Relaxed crystal structures

ScNi2Sb (Fm-3m), relaxed in r2SCAN:
{"group": "Fm-3m", "cell": {"a": 6.203}, "sites": [["Ni", "8c", 0.25, 0.25, 0.25], ["Sc", "4a", 0, 0, 0], ["Sb", "4b", 0.5, 0.5, 0.5]]}

RhIrSb2 (P21/m), no spin, relaxed in r2SCAN:
{"group": "P2_1/m", "cell": {"a": 5.991, "b": 3.933, "c": 6.383, "beta": 90.27}, "sites": [["Rh", "2e", 0.006, 0.25, 0.1962], ["Ir", "2e", 0.5047, 0.25, 0.3027], ["Sb", "2e", 0.1977, 0.25, 0.5927], ["Sb", "2e", 0.6967, 0.25, 0.9085]]}

LiMgNi5Sb2 (P3m1), relaxed in r2SCAN:
{"group": "P3m1", "cell": {"a": 4.212, "c": 7.769}, "sites": [["Sb", "1a", 0, 0, 0], ["Ni", "1b", "1/3", "2/3", 0.1343], ["Mg", "1c", "2/3", "1/3", 0.2393], ["Ni", "1a", 0, 0, 0.3376], ["Sb", "1b", "1/3", "2/3", 0.476], ["Ni", "1c", "2/3", "1/3", 0.5768], ["Li", "1a", 0, 0, 0.6674], ["Ni", "1b", "1/3", "2/3", 0.805], ["Ni", "1c", "2/3", "1/3", 0.8967]]}

ScMnRh4Sb2 (R-3m), relaxed in r2SCAN:
{"group": "R-3m", "cell": {"a": 4.477, "c": 22.199}, "sites": [["Sc", "3a", 0, 0, 0], ["Mn", "3b", 0, 0, 0.5], ["Rh", "6c", 0, 0, 0.1275], ["Rh", "6c", 0, 0, 0.3839], ["Sb", "6c", 0, 0, 0.2514]]}

LiMn2Rh5Sb2 (R3m), relaxed in r2SCAN:
{"group": "R3m", "cell": {"a": 4.375, "c": 26.871}, "sites": [["Li", "3a", 0, 0, 0], ["Rh", "3a", 0, 0, 0.1038], ["Sb", "3a", 0, 0, 0.2044], ["Rh", "3a", 0, 0, 0.3023], ["Sb", "3a", 0, 0, 0.3993], ["Rh", "3a", 0, 0, 0.5017], ["Mn", "3a", 0, 0, 0.6066], ["Rh", "3a", 0, 0, 0.7039], ["Mn", "3a", 0, 0, 0.8027], ["Rh", "3a", 0, 0, 0.9022]]}

Mn2Rh5CuSb2 (R3m), relaxed in r2SCAN:
{"group": "R3m", "cell": {"a": 4.374, "c": 26.917}, "sites": [["Cu", "3a", 0, 0, 0], ["Rh", "3a", 0, 0, 0.1052], ["Sb", "3a", 0, 0, 0.2064], ["Rh", "3a", 0, 0, 0.3054], ["Sb", "3a", 0, 0, 0.4023], ["Rh", "3a", 0, 0, 0.504], ["Mn", "3a", 0, 0, 0.6093], ["Rh", "3a", 0, 0, 0.7061], ["Mn", "3a", 0, 0, 0.8047], ["Rh", "3a", 0, 0, 0.9036]]}
